Relaxed structures: amorphous SiO2/HfO2 with an oxide layer of 50% Li and 50% Te

Each slab has the added oxide between SiO2 below and HfO2 above. Learned potentials melted, quenched and relaxed it. DFT then relaxed only its middle, for up to 12 steps.

A slab (Hf24Li4O106Si24Te4), relaxed in r2SCAN:
162
Lattice="10.5 0 0 0 10.5 0 0 0 29" pbc="T T F"
O 6.786 10.088 5.347
O 4.285 0.281 5.54
O 1.712 0.873 5.476
O 9.535 0.22 5.552
O 4.627 8.132 5.606
O 7.779 2.079 5.907
O 3.583 2.873 5.899
O 4.343 5.45 5.854
O 2.183 6.984 5.922
Si 5.308 9.598 5.958
Si 8.001 0.454 6.085
Si 3.167 1.306 6.108
O 9.868 6.897 6.231
Si 0.483 0.132 6.287
Si 3.774 6.914 6.318
O 8.024 4.979 6.498
O 0.832 9.074 6.561
Si 4.42 4.039 6.682
Si 0.841 7.464 6.71
Si 7.532 3.424 6.83
O 5.934 3.531 6.889
Si 8.569 6.41 7.121
O 7.524 7.674 7.363
O 5.565 9.463 7.555
O 7.997 10.326 7.614
O 0.487 0.898 7.734
O 3.092 1.121 7.713
O 3.866 6.94 7.963
Si 7.041 9.083 8.116
O 8.294 2.97 8.182
O 3.903 4.361 8.196
O 1.005 6.893 8.234
O 9.058 6.115 8.631
Si 1.804 0.98 8.679
Si 3.947 5.738 9.069
Si 0.016 6.141 9.318
Si 9.206 3.413 9.513
O 0.012 4.456 9.532
O 1.963 10.079 9.485
O 1.83 2.183 9.733
O 6.85 8.941 9.7
O 4.737 1.878 9.889
O 5.299 5.944 9.979
O 9.546 1.944 10.174
O 2.728 5.632 10.171
Te 6.381 1.549 10.455
O 8.076 4.09 10.45
O 4.199 9.097 10.486
O 10.461 7.188 10.56
Si 5.751 9.041 10.915
Si 2.772 9.768 10.856
O 10.074 9.936 11.098
Si 2.26 2.083 11.306
Si 10.028 1.033 11.444
O 3.054 0.682 11.616
Si 5.5 6.202 11.595
Si 0.207 8.447 11.572
O 1.814 8.752 11.701
O 6.199 10.444 11.651
O 2.898 3.466 11.785
Si 2.738 5.125 11.777
O 5.923 7.753 11.847
Si 7.488 4.014 11.946
O 0.832 1.759 12.05
O 6.467 2.72 11.994
O 6.723 5.372 12.229
O 4.155 5.748 12.341
O 8.958 1.17 12.683
O 1.553 5.588 12.69
O 9.938 8.085 12.932
O 8.683 3.766 12.999
Li 7.728 10.158 13.008
Si 9.011 2.395 13.824
Li 0.48 4.598 13.882
Li 1.612 6.72 14.418
O 7.793 7.375 14.435
Si 9.44 7.577 14.432
O 6.703 9.865 14.454
O 10.31 2.654 14.722
O 10.229 6.239 14.836
O 7.955 1.961 14.948
Te 5.797 1.29 15.322
O 9.646 8.868 15.397
O 5.155 7.945 15.597
O 1.749 4.929 15.68
O 1.933 8.387 15.701
O 4.215 0.296 15.839
Te 6.951 8.545 15.764
O 8.7 4.454 16.51
Te 3.44 4.958 16.527
Hf 3.637 9.029 16.469
Hf 9.319 2.225 16.591
O 5.771 2.736 16.612
O 6.746 0.422 16.796
Hf 10.472 5.237 16.841
Hf 0.436 9.036 16.984
O 9.754 0.367 17.372
O 10.454 7.139 17.407
O 0.252 3.136 17.593
O 3.099 3.497 17.623
O 2.825 6.407 17.586
O 2.137 10.108 17.735
O 7.959 6.622 17.967
Hf 7.074 4.864 18.115
O 8.174 2.821 18.203
O 5.329 5.873 18.322
O 4.392 8.722 18.317
Li 1.172 1.51 18.404
Hf 6.402 1.654 18.416
O 10.399 5.209 19.019
O 4.693 1.031 19.064
O 5.712 3.428 19.116
O 10.447 8.856 19.054
Hf 3.838 6.729 19.346
Hf 9.319 7.073 19.291
Hf 3.295 10.115 19.413
Hf 3.788 3.079 19.491
Hf 9.625 3.411 19.546
Hf 9.227 10.371 19.534
O 10.301 1.535 19.777
O 7.583 1.053 19.919
O 2.475 1.519 19.933
O 7.983 4.819 19.913
O 3.003 4.936 19.955
O 2.626 8.299 20.031
O 8.074 8.563 19.973
O 3.87 3.182 21.593
O 9.121 3.178 21.589
O 3.871 6.681 21.592
O 9.12 6.677 21.59
O 3.87 10.179 21.592
O 9.12 10.177 21.59
O 1.342 3.178 21.788
O 6.593 3.177 21.787
O 1.343 6.68 21.787
O 6.591 6.677 21.785
O 1.342 10.18 21.788
O 6.591 10.178 21.785
Hf 2.454 1.429 22.076
Hf 7.705 1.428 22.072
Hf 2.455 4.931 22.076
Hf 7.706 4.928 22.072
Hf 2.456 8.43 22.075
Hf 7.705 8.428 22.073
Hf 5.12 3.178 23.177
Hf 10.368 3.177 23.176
Hf 5.119 6.677 23.176
Hf 10.367 6.677 23.175
Hf 5.119 10.177 23.177
Hf 10.369 10.177 23.177
O 9.07 1.431 23.547
O 9.071 4.929 23.548
O 9.071 8.428 23.548
O 1.013 1.427 23.6
O 3.821 1.431 23.55
O 6.263 1.427 23.598
O 1.012 4.928 23.598
O 3.821 4.934 23.552
O 6.263 4.927 23.598
O 1.013 8.428 23.6
O 3.822 8.431 23.551
O 6.264 8.427 23.596

A slab (Hf24Li4O106Si24Te4), relaxed in r2SCAN:
162
Lattice="10.5 0 0 0 10.5 0 0 0 29" pbc="T T F"
O 7.659 10.104 5.342
O 9.969 1.146 5.439
O 10.209 9.089 5.351
O 5.078 9.391 5.416
O 5.818 1.536 5.456
O 4.571 6.675 5.532
O 2.568 8.235 5.552
O 1.618 2.688 5.702
Si 6.171 0 5.917
O 4.926 4.071 5.903
O 2.42 5.132 5.943
Si 9.177 10.267 5.872
Si 4.148 8.184 6.006
O 7.561 3.459 6.091
Si 1.2 8.951 6.066
O 1.77 10.483 6.077
Si 0.911 1.338 6.208
Si 6.017 2.934 6.295
Si 4.015 5.354 6.321
Si 1.333 4.062 6.536
O 10.188 4.301 6.543
Si 8.727 3.839 7.18
O 0.701 8.116 7.37
O 6.209 0.022 7.547
O 9.097 10.41 7.512
O 4.386 8.223 7.628
O 0.667 1.459 7.807
O 5.759 2.565 7.866
O 4.184 5.686 7.929
O 8.077 5.046 8.041
O 1.819 3.884 8.058
O 8.884 2.545 8.153
Si 9.695 1.157 8.398
Si 5.887 1.155 8.657
Si 4.749 7.035 8.689
O 1.222 6.232 8.949
O 6.361 6.863 8.899
Si 0.97 7.788 8.904
O 2.231 8.912 9.218
O 4.51 0.232 9.34
Si 7.254 5.575 9.348
Si 1.679 4.753 9.39
O 6.902 1.216 9.87
Si 3.694 9.392 9.948
O 9.758 0.932 9.98
O 4.368 7.865 10.026
O 6.222 4.503 10.055
O 0.016 8.237 10.17
O 0.53 4.061 10.279
O 3.022 4.912 10.26
O 8.337 5.957 10.494
Te 0.906 9.591 11.332
Si 6.717 1.26 11.507
O 3.25 9.695 11.484
Si 9.561 1.269 11.577
Si 5.912 4.088 11.614
O 5.683 2.493 11.777
Si 0.49 3.839 11.89
Si 3.104 5.207 11.871
O 8.157 1.897 11.96
O 0.234 2.249 12.112
Si 8.445 5.586 12.077
O 9.729 10.284 12.221
O 6.394 10.385 12.199
O 4.59 4.729 12.278
O 2.923 6.73 12.254
O 9.752 4.701 12.429
O 1.918 4.27 12.506
O 7.159 4.662 12.466
Li 4.679 10.018 12.711
O 1.03 8.631 12.897
Li 7.439 8.92 12.941
O 8.439 6.904 12.985
Hf 2.749 7.944 13.846
O 4.456 8.893 14.257
O 0.272 6.495 14.438
O 7.237 8.416 14.833
Li 0.096 9.066 14.766
O 2.805 6.336 14.999
Hf 8.667 6.82 15.019
O 1.44 3.712 15.229
Te 5.283 6.16 15.302
O 1.867 9.118 15.333
O 3.871 2.503 15.435
O 7.088 5.633 15.482
O 6.046 0.855 15.782
Te 1.139 5.591 15.832
Hf 5.809 9.321 15.854
O 1.815 1.123 16.053
Si 2.367 2.653 16.101
Te 5.673 2.666 16.084
O 9.524 8.252 16.176
O 9.537 5.294 16.284
O 4.704 4.843 16.511
Si 2.332 10.126 16.477
O 5.272 7.471 16.632
O 3.904 9.988 16.966
O 2.394 3.217 17.613
O 7.058 9.44 17.627
O 5.173 2.731 17.933
O 7.809 3.21 17.888
O 1.684 9.733 17.915
Hf 8.863 8.46 18.013
Hf 8.845 4.87 18.132
O 2.767 6.296 18.1
O 7.789 6.613 18.119
Hf 3.696 4.591 18.351
O 9.448 10.172 18.899
O 0.107 4.923 18.992
O 10.489 7.815 19.124
Hf 3.659 9.784 19.076
O 5.102 0.555 19.41
O 5.362 4.927 19.428
Hf 6.618 3.052 19.465
Hf 1.412 6.394 19.536
O 5.177 8.353 19.485
Hf 6.338 6.721 19.596
Hf 6.77 10.069 19.56
Li 1.213 3.317 19.705
Hf 0.714 9.756 19.666
O 2.351 0.65 19.934
O 7.793 4.693 20.028
O 7.596 1.339 20.053
O 2.564 4.673 20.071
O 7.746 8.236 20.07
O 2.385 8.315 20.066
O 1.234 2.938 21.685
O 6.485 2.94 21.689
O 1.239 6.441 21.687
O 6.488 6.438 21.688
O 1.237 9.942 21.688
O 6.487 9.941 21.689
O 3.763 2.94 21.887
O 9.013 2.938 21.884
O 3.766 6.438 21.886
O 9.015 6.439 21.882
O 3.765 9.94 21.885
O 9.014 9.939 21.892
Hf 2.652 1.188 22.17
Hf 7.902 1.189 22.174
Hf 2.652 4.689 22.172
Hf 7.901 4.689 22.171
Hf 2.654 8.189 22.171
Hf 7.903 8.188 22.173
Hf 5.237 2.939 23.276
Hf 10.489 2.938 23.272
Hf 5.24 6.437 23.275
Hf 10.488 6.438 23.273
Hf 5.239 9.939 23.274
Hf 10.492 9.938 23.276
O 1.287 1.19 23.645
O 6.535 1.19 23.647
O 1.284 4.688 23.642
O 6.535 4.688 23.645
O 1.286 8.19 23.644
O 6.536 8.187 23.645
O 4.094 1.189 23.698
O 9.346 1.191 23.7
O 4.093 4.689 23.7
O 9.344 4.689 23.695
O 4.095 8.19 23.697
O 9.345 8.186 23.699

A slab (Hf24Li4O106Si24Te4), relaxed in r2SCAN:
162
Lattice="10.5 0 0 0 10.5 0 0 0 29" pbc="T T F"
O 7.376 3.233 5.17
O 6.539 0.26 5.578
Si 7.037 1.801 5.955
O 9.09 5.178 6.07
O 6.461 5.6 6.124
Si 7.638 4.477 6.21
O 8.537 1.467 6.482
O 10.352 9.984 6.539
O 4.227 7.091 6.583
O 6.605 8.215 6.642
O 5.668 2.308 6.694
O 0.634 2.072 6.763
O 10.481 7.232 6.798
Si 6.073 9.755 6.794
O 4.453 9.65 6.931
Si 5.798 6.813 6.953
Si 9.944 0.983 7.069
O 2.06 8.692 7.065
O 3.15 3.108 7.16
O 0.946 4.693 7.171
Si 10.15 5.696 7.195
Si 0.469 8.68 7.315
Si 3.575 8.362 7.401
Si 1.544 3.213 7.501
O 7.687 3.846 7.708
Si 4.573 2.698 7.82
O 6.627 10.364 8.21
O 5.784 6.479 8.56
O 9.738 0.863 8.67
O 5.279 3.87 8.735
O 9.519 5.755 8.688
O 4.537 1.378 8.776
O 0.088 8.867 8.897
O 3.736 7.984 8.99
O 1.504 2.949 9.088
Si 6.876 3.673 9.093
Si 5.978 0.838 9.342
O 6.992 2.113 9.553
Si 4.821 7.007 9.744
Si 10.217 10.188 9.765
O 7.49 4.733 10.143
Si 8.989 5.392 10.145
Si 0.951 3.662 10.472
O 0.976 0.276 10.574
O 9.899 4.126 10.592
O 1.734 5.058 10.736
O 4.122 5.87 10.686
O 5.71 0.178 10.756
O 5.867 7.701 10.762
O 9.173 9.524 10.858
O 9.006 6.765 10.992
O 3.277 1.309 11.571
O 3.692 9.299 11.58
O 1.178 2.651 11.687
Si 2.836 5.736 11.675
Si 4.457 0.209 11.757
Si 1.623 1.08 11.842
Si 8.986 8.196 11.794
O 5.394 3.334 12.15
O 2.512 7.225 12.206
Si 6.286 7.341 12.281
O 6.753 5.819 12.559
O 7.546 8.313 12.556
Li 3.684 2.862 12.787
Si 3.529 8.313 12.829
O 10.136 8.036 12.925
O 2.93 4.844 13.084
O 5.1 0.247 13.229
Te 6.661 4.041 13.21
O 4.952 7.55 13.207
O 1.317 0.509 13.26
O 1.188 6.447 14.234
O 3.143 9.067 14.206
Si 2.114 5.201 14.516
O 3.827 2.069 14.582
O 5.59 4.503 14.713
Te 0.199 8.064 14.743
Te 4.142 0.168 14.989
Li 1.014 0.824 14.999
O 1.238 3.89 14.963
Li 5.135 6.445 15.045
O 9.03 9.276 15.06
O 6.825 7.22 15.299
O 3.193 5.442 15.723
O 9.749 6.824 15.807
Te 7.403 8.825 15.902
Hf 4.42 3.435 16.022
O 2.563 0.267 16.088
O 0.126 1.99 16.515
Si 1.122 3.271 16.468
O 5.699 2.084 16.591
O 2.622 2.795 16.938
O 8.239 8.169 17.525
O 0.727 4.464 17.56
O 4.559 4.636 17.764
Hf 9.654 6.572 17.793
O 4.509 7.363 17.801
O 8.098 5.335 17.92
O 1.183 7.14 17.9
O 4.589 10.133 17.922
O 8.014 0.282 18.033
Hf 3.002 6.197 18.04
O 0.929 10.03 17.989
Hf 2.731 0.764 18.087
Hf 9.969 1 18.288
Hf 6.062 1.06 18.281
Li 6.273 6.393 18.313
O 4.191 1.931 18.991
O 1.295 1.897 19.07
O 9.457 2.742 19.146
O 6.578 2.745 19.227
Hf 4.603 8.724 19.422
Hf 0.837 3.76 19.516
Hf 4.736 3.751 19.529
Hf 8.02 4.149 19.477
O 9.712 7.83 19.459
O 6.432 7.889 19.537
Hf 1.128 8.671 19.481
Hf 8.013 9.102 19.466
O 2.746 4.769 19.718
O 2.875 7.544 19.698
O 2.767 10.116 19.872
O 6.234 5.117 20.008
O 9.863 5.141 19.952
O 6.273 10.366 19.984
O 9.764 10.363 19.993
O 1.038 3.873 21.614
O 4.532 3.874 21.613
O 8.035 3.878 21.608
O 1.033 9.124 21.611
O 4.541 9.126 21.609
O 8.032 9.127 21.611
O 1.034 1.149 21.811
O 4.538 1.149 21.805
O 8.036 1.154 21.796
O 1.038 6.399 21.807
O 4.535 6.401 21.803
O 8.035 6.402 21.804
Hf 2.785 0.037 22.094
Hf 6.287 0.034 22.094
Hf 9.783 0.037 22.095
Hf 2.786 5.284 22.099
Hf 6.284 5.286 22.094
Hf 9.785 5.288 22.094
Hf 1.035 2.622 23.198
Hf 4.537 2.619 23.196
Hf 8.035 2.621 23.19
Hf 1.036 7.871 23.194
Hf 4.537 7.87 23.194
Hf 8.034 7.871 23.195
O 2.787 1.471 23.622
O 6.29 1.47 23.619
O 9.78 1.473 23.622
O 2.785 3.912 23.573
O 6.284 3.911 23.564
O 9.784 3.914 23.566
O 2.787 6.723 23.622
O 6.284 6.72 23.621
O 9.785 6.722 23.62
O 2.785 9.164 23.563
O 6.285 9.163 23.57
O 9.78 9.164 23.567

A slab (Hf24Li4O106Si24Te4), relaxed in r2SCAN:
162
Lattice="10.5 0 0 0 10.5 0 0 0 29" pbc="T T F"
O 6.931 1.698 5.465
O 6.355 4.455 5.694
O 7.755 9.486 5.689
O 8.863 3.273 5.814
O 6.727 7.056 5.964
Si 7.271 3.165 6.109
O 9.401 7.14 6.052
Si 6.895 0.259 6.266
O 0.881 2.665 6.302
O 5.298 10.439 6.269
O 4.234 6.1 6.379
Si 8.002 7.991 6.351
Si 5.842 5.8 6.51
O 1.516 6.285 6.518
O 3.029 1.208 6.887
O 3.01 3.944 6.909
Si 10.006 3.238 6.951
Si 2.876 5.554 7.103
Si 10.464 6.344 7.058
Si 2.219 2.569 7.221
O 10.113 4.796 7.397
Si 4.367 0.51 7.472
O 7.133 3.147 7.722
O 7.339 0.576 7.825
O 8.03 8.326 7.935
O 6.109 5.636 8.097
O 9.803 2.257 8.27
O 5.075 1.674 8.375
O 4.183 9.731 8.434
O 10.271 7.116 8.482
Si 6.678 1.872 8.592
O 2.779 5.827 8.702
O 1.797 2.549 8.801
Si 8.895 7.682 9.14
Si 0.381 2.662 9.537
Si 6.283 6.442 9.492
O 5.742 7.963 9.499
O 7.917 6.449 9.73
Si 4.583 9.046 9.845
O 0.509 4.293 9.963
Si 1.862 5.333 10.032
O 7.151 1.925 10.08
O 3.262 8.282 10.308
O 9.211 8.543 10.43
O 5.478 5.656 10.631
O 0.517 1.585 10.724
O 3.013 4.397 10.702
Li 3.341 2.309 10.896
O 1.429 6.656 10.873
O 4.989 10.13 10.988
Li 8.829 5.004 11.07
O 5.129 3.171 11.257
Si 4.466 4.648 11.39
Si 2.14 8.052 11.435
Si 6.648 2.549 11.495
O 1.273 9.459 11.535
O 9.36 0.088 11.88
Si 0.438 0.368 11.861
O 7.634 3.712 11.871
Si 8.747 9.093 11.915
O 7.145 9.202 11.943
Si 5.961 10.246 12.336
O 6.487 1.278 12.459
O 3.021 2.233 12.645
O 9.492 5.692 12.612
O 4.14 5.241 12.828
O 2.883 7.663 12.819
O 9.307 8.327 13.191
O 0.813 0.915 13.331
O 0.919 3.867 13.273
Si 10.19 4.831 13.741
Si 3.783 6.589 13.693
O 5.344 9.873 13.749
Te 7.277 5.093 13.753
Te 1.881 2.366 14.055
O 5.238 7.112 14.116
O 8.856 3.912 14.178
O 0.216 5.902 14.94
O 2.859 6.139 14.912
O 6.264 4.226 15.092
O 7.868 6.267 15.139
Hf 9.3 7.81 15.12
Hf 5.707 8.659 15.317
O 0.03 2.508 15.608
O 7.733 8.9 15.663
O 0.407 8.66 15.831
Li 2.169 9.278 15.815
Te 8.679 2.45 15.936
Si 1.629 5.742 15.875
O 3.885 8.649 16.003
O 1.72 4.205 16.237
O 8.514 4.125 16.698
Hf 6.757 5.264 16.932
O 6.093 7.201 17.072
O 1.668 6.657 17.228
O 9.186 7.154 17.407
O 2.093 1.575 17.535
O 5.766 1.973 17.488
O 5.823 9.671 17.481
Te 4.105 3.017 17.624
O 9.4 1.974 17.673
Hf 0.753 3.07 17.742
O 9.232 9.76 17.696
O 2.232 9.335 17.827
O 5.098 4.624 17.889
Hf 0.354 8.557 17.912
Hf 7.566 8.611 17.939
Hf 4.114 8.568 18.014
O 2.615 4.054 18.643
O 0.203 4.761 18.803
O 7.482 5.034 18.778
Hf 5.879 0.777 19.1
Hf 2.173 0.48 19.193
Hf 9.174 0.698 19.222
Hf 2.053 5.863 19.157
Hf 9.119 5.982 19.163
O 3.687 7.115 19.349
O 4.105 2.155 19.445
O 0.435 9.987 19.446
O 7.459 10.038 19.391
O 4.091 10.081 19.355
O 0.556 2.04 19.607
O 0.476 7.253 19.565
O 7.751 7.497 19.61
O 7.499 1.996 19.684
Li 5.888 4.89 19.763
O 2.243 0.884 21.261
O 5.746 0.885 21.26
O 9.242 0.878 21.258
O 2.238 6.133 21.259
O 5.744 6.135 21.256
O 9.247 6.128 21.256
O 2.244 3.409 21.449
O 5.743 3.411 21.447
O 2.244 8.659 21.45
O 5.743 8.661 21.448
O 9.245 8.655 21.449
O 9.243 3.404 21.453
Hf 0.494 2.29 21.741
Hf 3.993 2.294 21.742
Hf 7.492 2.291 21.743
Hf 0.493 7.539 21.743
Hf 3.992 7.545 21.739
Hf 7.492 7.542 21.737
Hf 2.243 4.877 22.84
Hf 5.744 4.878 22.838
Hf 9.244 4.876 22.841
Hf 2.244 10.126 22.842
Hf 5.744 10.127 22.841
Hf 9.243 10.124 22.841
O 0.491 0.916 23.213
O 3.994 0.918 23.212
O 7.494 0.918 23.217
O 0.491 6.167 23.217
O 3.992 6.169 23.209
O 7.493 6.169 23.209
O 0.495 3.725 23.267
O 3.994 3.728 23.267
O 7.49 3.728 23.267
O 0.494 8.975 23.269
O 3.995 8.977 23.269
O 7.492 8.976 23.264

A slab (Hf24Li4O106Si24Te4), relaxed in r2SCAN:
162
Lattice="10.5 0 0 0 10.5 0 0 0 29" pbc="T T F"
O 0.493 5.216 5.272
O 2.573 7.153 5.46
O 10.473 7.84 5.715
O 10.097 2.412 5.875
Si 1.056 6.641 5.897
O 5.292 7.533 5.979
O 3.752 9.564 6.012
O 7.954 8.522 6.125
Si 0.107 3.94 6.264
O 7.368 5.939 6.339
Si 3.743 7.962 6.312
O 5.491 1.182 6.478
Si 6.806 7.455 6.595
O 10.063 10.273 6.602
Si 9.496 8.738 6.667
O 2.925 1.389 6.751
Si 4.159 0.345 6.904
O 8.011 1.134 7.012
Si 9.605 1.288 6.984
O 1.523 3.655 6.968
O 6.892 3.44 7.132
O 9.396 4.462 7.201
Si 6.64 1.864 7.409
Si 7.82 4.749 7.365
O 1.114 6.364 7.489
Si 2.595 2.684 7.641
O 3.295 7.754 7.876
O 3.906 3.559 7.96
O 6.683 7.696 8.207
O 9.544 8.254 8.228
O 5.128 5.672 8.428
O 4.412 10.347 8.44
O 10.08 1.79 8.477
Si 2.109 6.927 8.621
O 7.615 5.301 8.883
O 6.284 1.548 8.975
O 0.943 10.182 9.009
O 2.072 2.208 9.077
Si 4.027 4.717 9.081
Si 6.416 6.373 9.091
O 2.686 5.603 9.276
Si 0.806 1.261 9.385
Si 0.07 8.862 9.37
Si 5.506 0.247 9.621
O 1.256 7.771 9.704
O 6.467 9.656 10.163
O 4.195 4.248 10.639
O 6.341 6.649 10.708
O 9.717 9.162 10.708
O 4.607 0.838 10.883
O 0.51 1.383 10.937
Li 7.613 8.736 11.057
Li 2.317 7.825 11.405
O 7.561 4.629 11.88
Si 3.709 4.939 12.095
Si 6.496 5.817 12.116
O 2.883 6.274 12.058
O 9.077 2.543 12.22
O 6.29 2.343 12.272
Si 10.263 9.225 12.287
Si 5.128 1.189 12.351
Si 10.371 1.599 12.376
O 1.278 8.87 12.454
Si 7.628 3.167 12.576
O 5.178 5.205 12.769
O 9.849 0.171 12.949
O 9.147 8.186 12.862
O 3.797 1.52 13.248
O 2.985 3.908 13.153
O 6.982 6.902 13.249
O 5.86 10.487 13.213
O 1.036 2.162 13.333
Si 2.581 2.474 13.802
O 9.571 5.745 13.92
O 7.706 3.401 14.199
Te 1.743 7.136 14.388
Te 8.455 7.229 14.378
O 3.663 7.498 14.74
Te 5.47 10.469 15.114
Te 9.094 4.163 15.219
O 2.571 2.365 15.416
O 6.361 1.552 15.546
O 1.23 8.575 15.53
O 6.867 9.254 15.512
O 1.602 5.664 15.584
O 7.88 5.561 15.663
Li 9.388 0.052 15.89
Li 4.092 3.905 15.901
O 5.052 5.673 16.236
Si 4.239 7.044 16.183
O 8.179 3.513 16.988
O 5.115 8.021 17.147
O 0.288 0.259 17.207
O 2.925 7.119 17.233
O 2.804 0.179 17.333
O 8.153 0.207 17.326
O 0.375 3.706 17.332
Hf 1.815 2.017 17.424
O 2.905 3.85 17.414
O 5.555 0.196 17.537
O 5.635 3.56 17.486
Hf 6.842 5.265 17.488
Hf 6.826 1.866 17.649
O 0.262 7.191 17.594
O 7.68 7.2 17.572
Hf 1.529 9.035 17.571
Hf 1.584 5.457 17.694
Hf 6.913 9.049 17.728
Hf 9.558 0.249 18.9
Hf 9.577 3.615 18.897
O 8.337 5.255 18.934
Hf 9.318 7.128 18.944
Hf 4.138 0.205 18.952
O 3.118 2.002 19.025
Hf 4.234 3.779 18.957
Hf 4.206 7.287 19.009
O 8.346 1.996 19.086
O 3.034 8.92 19.105
O 3.062 5.562 19.208
O 5.629 5.583 19.219
O 8.414 8.993 19.156
O 0.44 1.942 19.29
O 0.426 9.129 19.322
O 5.627 1.927 19.398
O 0.339 5.378 19.387
O 5.646 8.919 19.42
O 4.501 0.223 21.038
O 9.752 0.22 21.033
O 4.501 3.727 21.04
O 9.753 3.721 21.03
O 4.501 7.223 21.04
O 9.75 7.221 21.03
O 1.781 0.22 21.237
O 7.031 0.219 21.224
O 1.782 3.718 21.234
O 7.031 3.72 21.225
O 1.781 7.221 21.235
O 7.028 7.217 21.232
Hf 0.668 1.969 21.519
Hf 5.916 1.969 21.515
Hf 0.669 5.469 21.515
Hf 5.914 5.467 21.523
Hf 0.668 8.969 21.518
Hf 5.916 8.969 21.517
Hf 3.255 0.219 22.625
Hf 8.502 0.217 22.616
Hf 3.254 3.719 22.626
Hf 8.504 3.717 22.615
Hf 3.254 7.22 22.627
Hf 8.505 7.216 22.616
O 4.551 1.973 22.992
O 7.358 1.967 23.039
O 9.8 1.972 22.99
O 2.108 5.47 23.046
O 4.551 5.47 23.002
O 7.359 5.465 23.044
O 9.8 5.467 22.987
O 2.11 8.97 23.05
O 4.553 8.972 22.996
O 7.359 8.97 23.039
O 9.8 8.966 22.99
O 2.109 1.97 23.051

A slab (Hf24Li4O106Si24Te4), relaxed in r2SCAN:
162
Lattice="10.5 0 0 0 10.5 0 0 0 29" pbc="T T F"
O 1.396 0.926 5.356
O 4.021 1.155 5.398
O 2.792 8.955 5.403
O 6.609 2.054 5.552
O 0.823 3.657 5.662
Si 2.76 0.124 5.817
O 9.337 1.757 5.804
O 4.731 3.863 5.927
O 4.261 6.503 5.853
Si 0.438 2.083 6.046
Si 5.057 2.26 6.084
Si 2.963 7.455 6.234
O 1.676 6.366 6.251
O 9.622 5.495 6.463
Si 7.914 2.068 6.557
Si 0.707 5.04 6.6
Si 5.08 5.308 6.652
O 6.716 5.609 6.664
Si 8.201 5.135 7.233
O 8.079 3.522 7.261
O 2.84 0.066 7.436
O 0.707 1.94 7.628
O 7.493 1.018 7.747
O 5.08 1.998 7.697
O 3.342 8.028 7.711
O 5.368 9.921 8.011
O 1.086 4.467 8.112
O 4.499 5.243 8.181
Si 3.788 9.513 8.204
Si 6.01 0.874 8.426
O 8.447 5.785 8.69
Si 0.792 3.009 8.831
O 9.874 2.826 9.623
O 9.789 7.874 9.669
O 9.508 0.075 9.818
O 1.968 2.478 9.793
Si 4.371 5.325 9.771
O 3.639 9.594 9.797
O 5.989 1.22 9.987
Si 8.918 6.554 10.055
O 5.196 4.066 10.397
O 2.873 5.203 10.422
O 5.068 6.653 10.404
Si 9.505 1.527 10.531
Si 10.093 9.206 10.542
O 1.197 9.401 10.567
O 7.603 7.177 10.737
Si 2.703 9.642 11.089
O 9.71 5.65 11.172
O 8.143 1.789 11.329
Si 1.818 1.989 11.325
Si 6.563 1.422 11.478
Si 6.253 6.817 11.511
O 0.258 1.506 11.63
O 2.712 0.704 11.674
Si 5.441 4.153 12.007
Si 2.609 4.796 11.995
O 9.597 9.211 12.065
O 6.273 0.069 12.243
O 2.074 3.272 12.222
O 6.503 5.364 12.271
O 3.133 8.679 12.264
O 5.948 2.66 12.37
O 1.465 5.766 12.584
O 5.927 7.965 12.558
O 4.073 4.699 12.708
Si 10.323 5.618 12.718
Li 0.471 10.41 12.702
Si 6.197 9.367 13.334
O 10.023 4.265 13.552
O 9.712 6.813 13.622
O 1.062 9.244 14.027
Te 9.467 2.36 14.136
Hf 9.423 8.738 14.116
O 7.573 9.353 14.115
Hf 3.082 8.779 14.277
O 4.934 9.649 14.295
O 9.777 0.364 14.409
O 3.725 7.083 14.893
O 2.861 0.523 14.999
O 0.541 2.316 15.227
Te 7.65 5.354 15.256
O 7.006 7.131 15.454
O 5.879 4.834 15.616
Hf 0.877 0.037 15.707
O 8.65 2.958 15.735
O 4.101 2.861 15.94
Te 4.391 0.985 16.002
O 9.939 8.851 16.138
Hf 5.136 6.666 16.224
O 2.193 8.91 16.284
Li 0.855 7.358 16.638
Hf -0.001 3.765 16.898
O 8.43 5.213 16.968
O 1.897 3.357 17.136
Si 3.444 3.733 17.197
O 3.709 5.354 17.22
O 4.886 8.925 17.197
Li 8.07 2.364 17.52
O 0.468 5.603 17.482
O 3.438 0.687 17.641
O 0.616 0.138 17.697
O 7.511 9.711 17.834
O 5.939 6.552 18.076
Hf 9.45 9.084 18.205
Hf 2.615 9.151 18.241
O 9.922 2.576 18.309
O 4.194 3.246 18.555
O 0.903 8.103 18.593
O 7.239 3.434 18.672
Te 6.041 8.931 18.744
Hf 7.467 5.291 18.944
O 8.947 7.349 18.904
O 3.651 7.767 19.134
Hf 4.013 5.857 19.339
Hf 0.463 1.266 19.437
Hf 0.28 6.265 19.364
O 5.351 0.038 19.646
Hf 3.678 1.589 19.566
O 1.99 2.443 19.831
O 9.48 10.338 19.826
O 2.252 10.414 19.836
O 9.277 5.006 19.916
O 2.135 5.363 19.867
O 5.694 5.071 20.032
Li 7.395 2.49 20.215
O 0.431 1.117 21.561
O 3.941 1.117 21.564
O 7.43 1.118 21.564
O 0.435 6.369 21.561
O 3.939 6.366 21.562
O 7.433 6.368 21.562
O 0.435 3.837 21.75
O 3.937 3.836 21.753
O 7.439 3.838 21.754
O 0.431 9.089 21.765
O 3.934 9.088 21.762
O 7.429 9.087 21.763
Hf 2.187 4.952 22.039
Hf 5.687 4.954 22.039
Hf 9.187 4.952 22.041
Hf 2.183 10.2 22.046
Hf 9.179 10.201 22.048
Hf 5.683 10.204 22.051
Hf 0.433 2.365 23.145
Hf 3.935 2.365 23.146
Hf 7.435 2.366 23.148
Hf 0.432 7.611 23.151
Hf 3.933 7.612 23.151
Hf 7.429 7.612 23.152
O 2.183 1.066 23.518
O 5.683 1.069 23.527
O 9.18 1.066 23.52
O 2.183 6.312 23.517
O 5.684 6.314 23.521
O 9.183 6.314 23.519
O 2.184 3.507 23.564
O 5.686 3.512 23.566
O 9.188 3.51 23.57
O 2.183 8.755 23.573
O 5.68 8.759 23.58
O 9.179 8.756 23.575
